Relaxed surfaces of SrPd2In5 (Immm)

Miller indices refer to the conventional cell with roughly a = 4.3 Å, b = 8.2 Å, c = 10.9 Å. A slab's termination, or an adsorbate's site, needn't be the most stable one. Unless it was free, the lattice is the bulk crystal's, which may come from another functional.

A (103) slab (20 In, 8 Pd and 4 Sr atoms), relaxed in r2SCAN:
32
Lattice="7.9948 0 0 -3.9974 8.5006 0 0 0 25.2451" pbc="T T F"
Pd 3.997 1.842 8.143
In 3.997 6.743 8.161
In 2.439 4.056 8.287
In 5.556 4.056 8.287
In 1.543 0.908 8.51
In 6.452 0.908 8.51
Sr 0 6.721 8.628
Pd 0 3.263 9.155
Pd 3.997 5.21 10.552
In -2.445 7.436 11.081
In 2.445 7.436 11.081
In 0 1.639 11.209
Sr 3.997 1.644 11.242
In -1.552 4.391 11.327
In 1.552 4.391 11.327
Pd 0 6.7 11.989
Pd 3.997 8.473 13.256
In 1.552 2.282 13.918
In 6.443 2.282 13.918
In 0 5.033 14.036
Sr 3.997 5.028 14.003
In -1.553 7.736 14.164
In 1.553 7.736 14.164
Pd 3.997 1.463 14.693
Pd 0 3.409 16.09
Sr 3.997 8.452 16.617
In -1.543 5.764 16.735
In 1.543 5.764 16.735
In 2.439 2.617 16.958
In 5.556 2.617 16.958
Pd 3.997 4.83 17.102
In 0 8.43 17.084

A (121) slab (20 In, 8 Pd and 4 Sr atoms), relaxed in r2SCAN:
32
Lattice="7.0646 0 0 -0.172 9.392 0 0 0 25.442" pbc="T T F"
In 1.844 7.606 7.776
In 4.754 6.509 7.878
Pd 3.946 9.149 8.005
In 2.082 1.554 8.145
In 2.247 4.59 8.527
Sr 5.627 2.999 8.595
In 6.394 8.978 9.035
Pd 0.046 6.211 9.125
In 3.719 0.151 10.594
Pd 2.924 2.954 10.661
In 0.87 1.357 11.11
In 0.544 4.501 11.165
In 1.024 7.638 11.321
Sr 4.388 6.066 11.434
In 5.182 2.573 12.077
Pd 5.814 9.239 12.075
In 2.337 3.216 13.365
Pd 1.533 5.941 13.367
Sr 2.959 9.114 14.008
In 6.323 7.542 14.121
In 6.975 1.288 14.277
In 6.649 4.432 14.332
Pd 4.595 2.834 14.781
In 3.799 5.637 14.848
Pd 0.236 8.969 16.317
In 0.953 6.203 16.407
Sr 1.892 2.789 16.847
In 5.272 1.199 16.915
In 5.437 4.234 17.297
Pd 3.401 6.031 17.437
In 2.593 8.671 17.564
In 5.502 7.574 17.666

A (100) slab (25 In, 10 Pd and 5 Sr atoms), relaxed in r2SCAN:
40
Lattice="7.9948 0 0 0 10.7959 0 0 0 24.1557" pbc="T T F"
In 0 5.398 7.296
In 2.473 1.688 7.64
In 5.521 1.688 7.64
In 2.473 9.108 7.64
In 5.521 9.108 7.64
Pd 0 2.822 7.897
Pd 0 7.973 7.897
Sr 3.997 5.398 7.962
Sr 0 0 9.794
In 3.997 0 9.83
In 1.564 3.791 9.907
In 6.431 3.791 9.907
In 1.564 7.005 9.907
In 6.431 7.005 9.907
Pd 3.997 2.654 10.056
Pd 3.997 8.142 10.056
In 2.397 1.577 12.078
In 5.598 1.577 12.078
Pd 0 2.763 12.078
In 0 5.398 12.078
Sr 3.997 5.398 12.078
Pd 0 8.033 12.078
In 2.397 9.219 12.078
In 5.598 9.219 12.078
Pd 3.997 2.654 14.099
Pd 3.997 8.142 14.099
In 1.564 3.791 14.249
In 6.431 3.791 14.249
In 1.564 7.005 14.249
In 6.431 7.005 14.249
In 3.997 0 14.325
Sr 0 0 14.362
Sr 3.997 5.398 16.194
Pd 0 2.822 16.259
Pd 0 7.973 16.259
In 2.473 1.688 16.515
In 5.521 1.688 16.515
In 2.473 9.108 16.515
In 5.521 9.108 16.515
In 0 5.398 16.86

A (110) slab (30 In, 12 Pd and 6 Sr atoms), relaxed in r2SCAN:
48
Lattice="7.0646 0 0 2.3688 13.9292 0 0 0 26.9195" pbc="T T F"
Sr 6.911 0.217 8.091
In 3.613 1.52 8.556
In 6.06 3.572 8.703
In 7.367 10.526 8.706
In 4.977 8.49 8.803
In 4.471 11.536 8.921
In 3.196 4.494 9.1
Pd 6.577 13.037 9.629
Pd 1.353 2.676 9.67
Pd 2.664 9.75 9.717
Pd 5.263 5.999 9.767
In 7.664 5.188 10.75
In 2.963 7.221 10.713
In 1.91 0.264 10.835
In 8.891 12.158 10.835
Sr 5.696 1.565 11.746
Sr 6.973 8.537 11.701
In 2.365 3.003 12.243
In 3.645 9.981 12.227
In 6.074 12.051 12.184
In 4.866 5.082 12.283
Pd 4.106 7.591 13.42
Pd 8.321 11.159 13.442
Pd 2.923 0.626 13.477
Pd 7.138 4.193 13.5
In 2.09 5.892 13.46
In 3.274 12.857 13.46
In 6.378 6.702 14.636
In 0.535 1.804 14.692
In 1.815 8.781 14.676
In 7.539 13.663 14.735
Sr 4.271 3.248 15.218
Sr 5.548 10.219 15.173
In 2.27 11.52 16.085
In 4.722 13.556 16.084
In 1.217 4.563 16.206
In 3.58 6.597 16.17
Pd 1.515 2.034 17.203
Pd 5.981 5.785 17.152
Pd 2.827 9.108 17.249
Pd 7.036 12.677 17.291
In 8.048 7.29 17.82
In 6.773 0.248 17.999
In 6.267 3.294 18.116
In 3.877 1.258 18.214
In 5.184 8.213 18.216
In 7.631 10.265 18.364
Sr 4.334 11.567 18.829
